Relaxed surfaces of Ta6Ru6Te23As (Cm)

Miller indices refer to the conventional cell with roughly a = 14.5 Å, b = 10.9 Å, c = 12.7 Å, beta = 102.6°. A slab's termination, or an adsorbate's site, needn't be the most stable one. Unless it was free, the lattice is the bulk crystal's, which may come from another functional.

A (100) slab (2 As, 12 Ru, 12 Ta and 46 Te atoms), relaxed in RPBE with the first 24 atoms held:
72
Lattice="10.9692 0 0 0 12.6471 0 0 0 26.1928" pbc="T T F"
Te 3.639 4.825 10.822
Te 7.33 4.825 10.822
Te 0 4.622 11.083
Te 0 11.037 11.085
Te 3.626 11.031 11.085
Te 7.343 11.031 11.085
Te 1.976 1.761 11.525
Te 8.993 1.761 11.525
Te 1.791 7.83 11.542
Te 9.178 7.83 11.542
Te 5.485 7.857 11.546
Te 5.485 1.655 11.675
Te 5.485 5.286 14.518
Te 1.811 11.795 14.649
Te 9.158 11.795 14.649
Te 1.967 5.209 14.69
Te 9.002 5.209 14.69
As 5.485 11.809 14.828
Te 0 2.363 15.138
Te 0 8.58 15.124
Te 3.662 8.631 15.083
Te 7.308 8.631 15.083
Te 3.66 2.116 15.375
Te 7.309 2.116 15.375
Te 0 6.727 7.429
Te 3.675 0.588 7.558
Te 7.294 0.588 7.558
Te 3.518 6.65 7.6
Te 7.451 6.65 7.6
As 0 0.612 7.749
Te 5.485 3.798 8.046
Te 5.485 10.009 8.011
Te 1.819 10.059 7.961
Te 9.151 10.059 7.961
Te 1.819 3.545 8.268
Te 9.151 3.545 8.268
Ru 5.485 6.178 9.4
Ru 1.549 6.068 9.458
Ru 9.42 6.068 9.458
Ta 0 8.519 9.528
Ta 1.782 12.624 9.492
Ta 9.187 12.624 9.492
Ru 3.932 2.333 9.644
Ru 7.038 2.333 9.644
Ta 3.636 8.47 9.585
Ta 7.333 8.47 9.585
Ta 5.485 12.536 9.56
Ru 0 2.234 9.77
Ru 0 4.738 16.491
Ru 3.937 4.634 16.552
Ru 7.032 4.634 16.552
Ta 5.485 7.085 16.62
Ta 3.707 11.189 16.577
Ta 7.263 11.189 16.577
Ru 1.555 0.902 16.733
Ru 9.414 0.902 16.733
Ta 1.845 7.028 16.678
Ta 9.124 7.028 16.678
Ta 0 11.105 16.651
Ru 5.485 0.801 16.853
Te 1.845 3.386 17.926
Te 9.124 3.386 17.926
Te 5.485 3.185 18.178
Te 1.86 9.6 18.194
Te 5.485 9.611 18.201
Te 9.109 9.6 18.194
Te 3.509 0.32 18.617
Te 7.46 0.32 18.617
Te 0 6.4 18.638
Te 3.696 6.388 18.63
Te 7.273 6.388 18.63
Te 0 0.235 18.758

A (100) slab (2 As, 12 Ru, 12 Ta and 46 Te atoms), relaxed in RPBE with the first 36 atoms held:
72
Lattice="10.9692 0 0 0 12.6471 0 0 0 26.1928" pbc="T T F"
Te 0 0.235 6.185
Te 3.509 0.32 6.325
Te 7.46 0.32 6.325
Te 0 6.4 6.305
Te 3.696 6.388 6.313
Te 7.273 6.388 6.313
Te 1.86 9.6 6.749
Te 5.485 9.611 6.742
Te 9.109 9.6 6.749
Te 5.485 3.185 6.765
Te 1.845 3.386 7.017
Te 9.124 3.386 7.017
Ru 5.485 0.801 8.09
Ru 1.555 0.902 8.21
Ru 9.414 0.902 8.21
Ta 1.845 7.028 8.265
Ta 9.124 7.028 8.265
Ta 5.485 7.085 8.323
Ta 0 11.105 8.292
Ru 3.937 4.634 8.391
Ru 7.032 4.634 8.391
Ta 3.707 11.189 8.366
Ta 7.263 11.189 8.366
Ru 0 4.738 8.452
Te 3.66 2.116 9.567
Te 7.309 2.116 9.567
Te 0 2.363 9.805
Te 0 8.58 9.819
Te 3.662 8.631 9.86
Te 7.308 8.631 9.86
As 5.485 11.809 10.115
Te 1.967 5.209 10.253
Te 9.002 5.209 10.253
Te 1.811 11.795 10.294
Te 9.158 11.795 10.294
Te 5.485 5.286 10.425
Te 5.485 1.706 15.572
Te 1.978 1.787 15.709
Te 8.991 1.787 15.709
Te 1.79 7.845 15.69
Te 9.179 7.845 15.69
Te 5.485 7.86 15.68
Te 0 4.647 16.143
Te 0 11.065 16.116
Te 3.625 11.06 16.119
Te 7.344 11.06 16.119
Te 3.637 4.841 16.396
Te 7.332 4.841 16.396
Ru 0 2.255 17.459
Ru 3.927 2.359 17.597
Ru 7.042 2.359 17.597
Ta 3.638 8.497 17.637
Ta 7.331 8.497 17.637
Ta 0 8.548 17.697
Ta 1.784 12.637 17.74
Ta 5.485 12.561 17.669
Ta 9.185 12.637 17.74
Ru 1.55 6.091 17.772
Ru 9.42 6.091 17.772
Ru 5.485 6.2 17.825
Te 1.814 3.573 18.97
Te 9.155 3.573 18.97
Te 5.485 3.827 19.192
Te 5.485 10.036 19.212
Te 1.82 10.08 19.27
Te 9.149 10.08 19.27
As 0 0.624 19.471
Te 3.522 6.674 19.621
Te 7.448 6.674 19.621
Te 3.676 0.602 19.672
Te 7.293 0.602 19.672
Te 0 6.754 19.797

A (100) slab with H added as an adsorbate (2 As, 1 H, 12 Ru, 12 Ta and 46 Te atoms), relaxed in RPBE with the first 36 atoms held:
73
Lattice="10.9692 0 0 0 12.6471 0 0 0 26.1928" pbc="T T F"
Te 0 0.235 6.185
Te 3.509 0.32 6.325
Te 7.46 0.32 6.325
Te 0 6.4 6.305
Te 3.696 6.388 6.313
Te 7.273 6.388 6.313
Te 1.86 9.6 6.749
Te 5.485 9.611 6.742
Te 9.109 9.6 6.749
Te 5.485 3.185 6.765
Te 1.845 3.386 7.017
Te 9.124 3.386 7.017
Ru 5.485 0.801 8.09
Ru 1.555 0.902 8.21
Ru 9.414 0.902 8.21
Ta 1.845 7.028 8.265
Ta 9.124 7.028 8.265
Ta 5.485 7.085 8.323
Ta 0 11.105 8.292
Ru 3.937 4.634 8.391
Ru 7.032 4.634 8.391
Ta 3.707 11.189 8.366
Ta 7.263 11.189 8.366
Ru 0 4.738 8.452
Te 3.66 2.116 9.567
Te 7.309 2.116 9.567
Te 0 2.363 9.805
Te 0 8.58 9.819
Te 3.662 8.631 9.86
Te 7.308 8.631 9.86
As 5.485 11.809 10.115
Te 1.967 5.209 10.253
Te 9.002 5.209 10.253
Te 1.811 11.795 10.294
Te 9.158 11.795 10.294
Te 5.485 5.286 10.425
Te 5.485 1.53 15.541
Te 1.782 7.685 15.58
Te 5.485 7.685 15.551
Te 9.187 7.685 15.58
Te 1.978 1.619 15.69
Te 8.991 1.619 15.69
Te 0 4.466 16.075
Te 0 10.947 16.144
Te 3.659 10.918 16.061
Te 7.31 10.918 16.061
Te 3.641 4.67 16.31
Te 7.328 4.67 16.31
Ru 0 2.109 17.463
Ta 3.648 8.334 17.511
Ta 7.321 8.334 17.511
Ru 3.93 2.212 17.56
Ru 7.04 2.212 17.56
Ta 0 8.391 17.598
Ru 1.553 5.937 17.676
Ru 9.417 5.937 17.676
Ru 5.485 6.05 17.724
Ta 5.485 12.416 17.666
Ta 1.88 12.48 17.717
Ta 9.089 12.48 17.717
Te 1.825 3.464 18.91
Te 9.144 3.464 18.91
Te 5.485 3.712 19.13
Te 5.485 9.859 19.125
Te 1.851 9.897 19.163
Te 9.118 9.897 19.163
As 0 0.427 19.331
Te 3.524 6.54 19.521
Te 7.445 6.54 19.521
Te 3.686 0.496 19.681
Te 7.283 0.496 19.681
Te 0 6.612 19.703
H 0 0.995 20.747

A (100) slab with H added as an adsorbate (2 As, 1 H, 12 Ru, 12 Ta and 46 Te atoms), relaxed in RPBE with the first 36 atoms held:
73
Lattice="10.9692 0 0 0 12.6471 0 0 0 26.1928" pbc="T T F"
Te 0 0.235 6.185
Te 3.509 0.32 6.325
Te 7.46 0.32 6.325
Te 0 6.4 6.305
Te 3.696 6.388 6.313
Te 7.273 6.388 6.313
Te 1.86 9.6 6.749
Te 5.485 9.611 6.742
Te 9.109 9.6 6.749
Te 5.485 3.185 6.765
Te 1.845 3.386 7.017
Te 9.124 3.386 7.017
Ru 5.485 0.801 8.09
Ru 1.555 0.902 8.21
Ru 9.414 0.902 8.21
Ta 1.845 7.028 8.265
Ta 9.124 7.028 8.265
Ta 5.485 7.085 8.323
Ta 0 11.105 8.292
Ru 3.937 4.634 8.391
Ru 7.032 4.634 8.391
Ta 3.707 11.189 8.366
Ta 7.263 11.189 8.366
Ru 0 4.738 8.452
Te 3.66 2.116 9.567
Te 7.309 2.116 9.567
Te 0 2.363 9.805
Te 0 8.58 9.819
Te 3.662 8.631 9.86
Te 7.308 8.631 9.86
As 5.485 11.809 10.115
Te 1.967 5.209 10.253
Te 9.002 5.209 10.253
Te 1.811 11.795 10.294
Te 9.158 11.795 10.294
Te 5.485 5.286 10.425
Te 6.204 2.263 15.438
Te 2.529 8.387 15.496
Te 6.235 8.417 15.464
Te 9.931 8.411 15.488
Te 2.684 2.319 15.645
Te 9.746 2.342 15.597
Te 0.738 5.181 16.008
Te 4.346 11.647 16.002
Te 8.07 11.644 15.968
Te 0.763 11.653 16.042
Te 4.367 5.387 16.231
Te 8.064 5.397 16.205
Ru 0.73 2.816 17.405
Ru 7.77 2.938 17.448
Ta 4.393 9.047 17.424
Ta 8.072 9.064 17.427
Ta 6.215 0.482 17.543
Ru 4.655 2.924 17.477
Ta 0.741 9.103 17.511
Ta 9.891 0.543 17.61
Ru 2.29 6.657 17.603
Ru 10.152 6.666 17.586
Ru 6.223 6.768 17.629
Ta 2.534 0.557 17.712
Te 9.852 4.204 18.827
Te 2.563 4.182 18.864
Te 6.222 4.429 19.026
Te 6.239 10.584 19.027
Te 2.603 10.58 19.092
Te 9.885 10.631 19.087
Te 4.27 7.253 19.436
Te 8.177 7.266 19.43
H 1.919 0.467 19.494
Te 8.033 1.205 19.545
As 0.523 1.403 19.482
Te 4.483 1.204 19.587
Te 0.73 7.324 19.623

A (100) slab with H added as an adsorbate (2 As, 1 H, 12 Ru, 12 Ta and 46 Te atoms), relaxed in RPBE with the first 36 atoms held:
73
Lattice="10.9692 0 0 0 12.6471 0 0 0 26.1928" pbc="T T F"
Te 0 0.235 6.185
Te 3.509 0.32 6.325
Te 7.46 0.32 6.325
Te 0 6.4 6.305
Te 3.696 6.388 6.313
Te 7.273 6.388 6.313
Te 1.86 9.6 6.749
Te 5.485 9.611 6.742
Te 9.109 9.6 6.749
Te 5.485 3.185 6.765
Te 1.845 3.386 7.017
Te 9.124 3.386 7.017
Ru 5.485 0.801 8.09
Ru 1.555 0.902 8.21
Ru 9.414 0.902 8.21
Ta 1.845 7.028 8.265
Ta 9.124 7.028 8.265
Ta 5.485 7.085 8.323
Ta 0 11.105 8.292
Ru 3.937 4.634 8.391
Ru 7.032 4.634 8.391
Ta 3.707 11.189 8.366
Ta 7.263 11.189 8.366
Ru 0 4.738 8.452
Te 3.66 2.116 9.567
Te 7.309 2.116 9.567
Te 0 2.363 9.805
Te 0 8.58 9.819
Te 3.662 8.631 9.86
Te 7.308 8.631 9.86
As 5.485 11.809 10.115
Te 1.967 5.209 10.253
Te 9.002 5.209 10.253
Te 1.811 11.795 10.294
Te 9.158 11.795 10.294
Te 5.485 5.286 10.425
Te 5.544 1.812 15.534
Te 9.025 1.895 15.648
Te 1.841 7.915 15.634
Te 5.528 7.908 15.624
Te 9.232 7.914 15.631
Te 2.038 1.821 15.672
Te 3.695 11.133 16.088
Te 7.414 11.142 16.052
Te 0.075 11.18 16.069
Te 0.074 4.735 16.197
Te 7.374 4.937 16.368
Te 3.621 4.891 16.464
Ru 0.028 2.314 17.431
Ru 3.985 2.376 17.594
Ru 7.093 2.463 17.57
Ta 3.684 8.581 17.573
Ta 7.374 8.59 17.563
Ta 0.039 8.678 17.621
Ta 5.584 12.627 17.606
Ta 1.877 0.063 17.729
Ta 9.259 0.094 17.667
Ru 9.455 6.198 17.751
Ru 1.549 6.274 17.833
Ru 5.514 6.275 17.793
Te 9.204 3.68 18.933
H 1.45 5.078 18.992
Te 1.868 3.096 19.083
Te 5.534 3.913 19.163
Te 5.545 10.117 19.155
Te 1.877 10.17 19.211
Te 9.185 10.201 19.186
As 0.054 0.666 19.483
Te 7.375 0.686 19.621
Te 3.577 6.823 19.608
Te 7.467 6.801 19.583
Te 3.807 0.584 19.682
Te 10.928 7.007 19.794

A (100) slab with CO added as an adsorbate (2 As, 1 C, 1 O, 12 Ru, 12 Ta and 46 Te atoms), relaxed in RPBE with the first 36 atoms held:
74
Lattice="10.9692 0 0 0 12.6471 0 0 0 26.1928" pbc="T T F"
Te 0 0.235 6.185
Te 3.509 0.32 6.325
Te 7.46 0.32 6.325
Te 0 6.4 6.305
Te 3.696 6.388 6.313
Te 7.273 6.388 6.313
Te 1.86 9.6 6.749
Te 5.485 9.611 6.742
Te 9.109 9.6 6.749
Te 5.485 3.185 6.765
Te 1.845 3.386 7.017
Te 9.124 3.386 7.017
Ru 5.485 0.801 8.09
Ru 1.555 0.902 8.21
Ru 9.414 0.902 8.21
Ta 1.845 7.028 8.265
Ta 9.124 7.028 8.265
Ta 5.485 7.085 8.323
Ta 0 11.105 8.292
Ru 3.937 4.634 8.391
Ru 7.032 4.634 8.391
Ta 3.707 11.189 8.366
Ta 7.263 11.189 8.366
Ru 0 4.738 8.452
Te 3.66 2.116 9.567
Te 7.309 2.116 9.567
Te 0 2.363 9.805
Te 0 8.58 9.819
Te 3.662 8.631 9.86
Te 7.308 8.631 9.86
As 5.485 11.809 10.115
Te 1.967 5.209 10.253
Te 9.002 5.209 10.253
Te 1.811 11.795 10.294
Te 9.158 11.795 10.294
Te 5.485 5.286 10.425
Te 5.485 1.431 15.74
Te 1.793 7.579 15.805
Te 5.485 7.602 15.798
Te 9.176 7.579 15.805
Te 2.006 1.524 15.865
Te 8.963 1.524 15.865
Te 0 10.799 16.211
Te 0 4.383 16.258
Te 3.63 10.811 16.276
Te 7.339 10.811 16.276
Te 3.642 4.573 16.526
Te 7.327 4.573 16.526
Ru 0 1.992 17.576
Ru 3.93 2.109 17.762
Ru 7.039 2.109 17.762
Ta 3.637 8.236 17.754
Ta 7.332 8.236 17.754
Ta 0 8.295 17.808
Ta 5.485 12.293 17.836
Ru 1.549 5.827 17.889
Ru 9.421 5.827 17.889
Ta 1.695 12.393 17.911
Ta 9.274 12.393 17.911
Ru 5.485 5.935 17.951
C 0 0.297 18.974
Te 1.811 3.332 19.098
Te 9.158 3.332 19.098
Te 5.485 9.755 19.343
Te 5.485 3.584 19.352
Te 1.82 9.8 19.388
Te 9.15 9.8 19.388
Te 3.52 6.419 19.742
Te 7.449 6.419 19.742
Te 3.638 0.35 19.824
Te 7.331 0.35 19.824
Te 0 6.504 19.912
As 0 0.518 20.931
O 0 11.662 21.633

A (100) slab with CO added as an adsorbate (2 As, 1 C, 1 O, 12 Ru, 12 Ta and 46 Te atoms), relaxed in RPBE with the first 36 atoms held:
74
Lattice="10.9692 0 0 0 12.6471 0 0 0 26.1928" pbc="T T F"
Te 0 6.727 6.179
Te 3.675 0.588 6.308
Te 7.294 0.588 6.308
Te 3.518 6.65 6.35
Te 7.451 6.65 6.35
As 0 0.612 6.499
Te 1.819 10.059 6.711
Te 9.151 10.059 6.711
Te 5.485 3.798 6.796
Te 5.485 10.009 6.761
Te 1.819 3.545 7.018
Te 9.151 3.545 7.018
Ru 5.485 6.178 8.15
Ru 1.549 6.068 8.208
Ru 9.42 6.068 8.208
Ta 1.782 12.624 8.242
Ta 9.187 12.624 8.242
Ta 0 8.519 8.278
Ta 3.636 8.47 8.335
Ta 7.333 8.47 8.335
Ta 5.485 12.536 8.31
Ru 3.932 2.333 8.394
Ru 7.038 2.333 8.394
Ru 0 2.234 8.52
Te 3.639 4.825 9.572
Te 7.33 4.825 9.572
Te 0 4.622 9.833
Te 0 11.037 9.835
Te 3.626 11.031 9.835
Te 7.343 11.031 9.835
Te 1.976 1.761 10.275
Te 8.993 1.761 10.275
Te 1.791 7.83 10.292
Te 9.178 7.83 10.292
Te 5.485 7.857 10.296
Te 5.485 1.655 10.425
Te 5.475 5.234 15.486
Te 1.798 11.729 15.598
Te 9.152 11.729 15.598
Te 1.955 5.151 15.66
Te 8.994 5.151 15.66
As 5.475 11.749 15.801
Te 3.654 8.553 16.008
Te 7.295 8.553 16.008
Te 10.959 2.313 16.078
Te 10.959 8.51 16.07
Te 3.662 2.057 16.306
Te 7.287 2.057 16.306
Ru 3.926 4.568 17.51
Ru 7.024 4.568 17.51
Ru 10.959 4.68 17.453
Ta 3.691 11.12 17.53
Ta 7.259 11.12 17.53
Ta 1.838 6.976 17.644
Ta 5.475 7.03 17.586
Ta 9.112 6.976 17.644
Ta 10.959 11.043 17.599
Ru 1.548 0.845 17.672
Ru 9.401 0.845 17.672
Ru 5.475 0.735 17.816
Te 1.837 3.32 18.883
Te 9.112 3.32 18.883
Te 5.475 3.124 19.141
Te 1.849 9.548 19.147
Te 9.1 9.548 19.147
Te 5.475 9.551 19.151
Te 3.494 0.273 19.562
Te 7.456 0.273 19.562
Te 3.686 6.326 19.59
Te 7.264 6.326 19.59
Te 10.959 6.343 19.599
Te 10.959 0.189 19.696
O 5.315 5.851 23.94
C 5.507 4.75 24.161

A (100) slab (2 As, 12 Ru, 12 Ta and 46 Te atoms), relaxed in RPBE with the first 36 atoms held:
72
Lattice="10.9692 0 0 0 12.6471 0 0 0 26.1928" pbc="T T F"
Te 0 6.727 6.179
Te 3.675 0.588 6.308
Te 7.294 0.588 6.308
Te 3.518 6.65 6.35
Te 7.451 6.65 6.35
As 0 0.612 6.499
Te 1.819 10.059 6.711
Te 9.151 10.059 6.711
Te 5.485 3.798 6.796
Te 5.485 10.009 6.761
Te 1.819 3.545 7.018
Te 9.151 3.545 7.018
Ru 5.485 6.178 8.15
Ru 1.549 6.068 8.208
Ru 9.42 6.068 8.208
Ta 1.782 12.624 8.242
Ta 9.187 12.624 8.242
Ta 0 8.519 8.278
Ta 3.636 8.47 8.335
Ta 7.333 8.47 8.335
Ta 5.485 12.536 8.31
Ru 3.932 2.333 8.394
Ru 7.038 2.333 8.394
Ru 0 2.234 8.52
Te 3.639 4.825 9.572
Te 7.33 4.825 9.572
Te 0 4.622 9.833
Te 0 11.037 9.835
Te 3.626 11.031 9.835
Te 7.343 11.031 9.835
Te 1.976 1.761 10.275
Te 8.993 1.761 10.275
Te 1.791 7.83 10.292
Te 9.178 7.83 10.292
Te 5.485 7.857 10.296
Te 5.485 1.655 10.425
Te 5.475 5.234 15.486
Te 1.798 11.729 15.598
Te 9.152 11.729 15.598
Te 1.955 5.151 15.66
Te 8.994 5.151 15.66
As 5.475 11.749 15.801
Te 3.654 8.553 16.008
Te 7.295 8.553 16.008
Te 10.959 2.313 16.078
Te 10.959 8.51 16.07
Te 3.662 2.057 16.306
Te 7.287 2.057 16.306
Ru 3.926 4.568 17.51
Ru 7.024 4.568 17.51
Ru 10.959 4.68 17.453
Ta 3.691 11.12 17.53
Ta 7.259 11.12 17.53
Ta 1.838 6.976 17.644
Ta 5.475 7.03 17.586
Ta 9.112 6.976 17.644
Ta 10.959 11.043 17.599
Ru 1.548 0.845 17.672
Ru 9.401 0.845 17.672
Ru 5.475 0.735 17.816
Te 1.837 3.32 18.883
Te 9.112 3.32 18.883
Te 5.475 3.124 19.141
Te 1.849 9.548 19.147
Te 9.1 9.548 19.147
Te 5.475 9.551 19.151
Te 3.494 0.273 19.562
Te 7.456 0.273 19.562
Te 3.686 6.326 19.59
Te 7.264 6.326 19.59
Te 10.959 6.343 19.599
Te 10.959 0.189 19.696
